Relaxed surfaces of AlSiCN (P3m1)

Miller indices refer to the conventional cell with roughly a = 3.1 Å, c = 5.1 Å. A slab's termination, or an adsorbate's site, needn't be the most stable one. Unless it was free, the lattice is the bulk crystal's, which may come from another functional.

A (11-20) slab (7 Al, 7 C, 7 N and 7 Si atoms), relaxed in r2SCAN+D3(BJ):
28
Lattice="5.0044 0 0 0 5.3367 0 0 0 23.1634" pbc="T T F"
C 3.053 0.019 6.927
N 0.711 3.578 7.007
Al 4.926 5.212 7.07
Si 2.36 3.767 7.218
Si 2.461 0.88 8.44
N 0.658 0.878 8.477
Al 0.017 2.644 8.456
C 3.037 2.648 8.495
C 3.006 0.002 10.033
N 0.652 3.536 10.039
Al 0.004 5.322 10.039
Si 2.453 3.557 10.057
N 0.648 0.874 11.582
Si 2.452 0.876 11.582
Al 0.008 2.653 11.582
C 3.018 2.655 11.582
C 3.006 0.002 13.13
N 0.652 3.536 13.124
Si 2.453 3.557 13.107
Al 0.004 5.322 13.124
N 0.658 0.878 14.686
Si 2.461 0.88 14.724
Al 0.017 2.644 14.708
C 3.037 2.648 14.669
Si 2.36 3.767 15.946
Al 4.926 5.212 16.093
C 3.053 0.019 16.236
N 0.711 3.578 16.157

A (11-20) slab (11 Al, 11 C, 11 N and 11 Si atoms), relaxed in r2SCAN+D3(BJ) with the first 20 atoms held:
44
Lattice="5.0044 0 0 0 5.3367 0 0 0 29.3257" pbc="T T F"
N 0.648 0.889 11.582
Si 2.452 0.889 11.582
Al 0.002 2.668 11.582
C 3.011 2.668 11.582
Al 0.002 0 13.122
C 3.011 0 13.122
N 0.648 3.558 13.122
Si 2.452 3.558 13.122
N 0.648 0.889 14.663
Si 2.452 0.889 14.663
Al 0.002 2.668 14.663
C 3.011 2.668 14.663
Al 0.002 0 16.203
C 3.011 0 16.203
N 0.648 3.558 16.203
Si 2.452 3.558 16.203
N 0.648 0.889 17.744
Si 2.452 0.889 17.744
Al 0.002 2.668 17.744
C 3.011 2.668 17.744
C 3.05 0.032 6.93
N 0.708 3.592 7.009
Al 4.923 5.226 7.072
Si 2.357 3.779 7.219
Si 2.458 0.894 8.441
N 0.655 0.892 8.479
Al 0.014 2.658 8.457
C 3.033 2.661 8.496
Al 0.002 -0.001 10.04
C 3.004 0.014 10.035
N 0.649 3.55 10.041
Si 2.449 3.57 10.058
Al 0.002 -0.001 19.285
C 3.004 0.014 19.291
N 0.649 3.55 19.284
Si 2.449 3.57 19.267
N 0.655 0.892 20.847
C 3.033 2.661 20.83
Si 2.458 0.894 20.884
Al 0.014 2.658 20.869
Si 2.357 3.779 22.107
N 0.708 3.592 22.317
Al 4.923 5.226 22.254
C 3.05 0.032 22.396
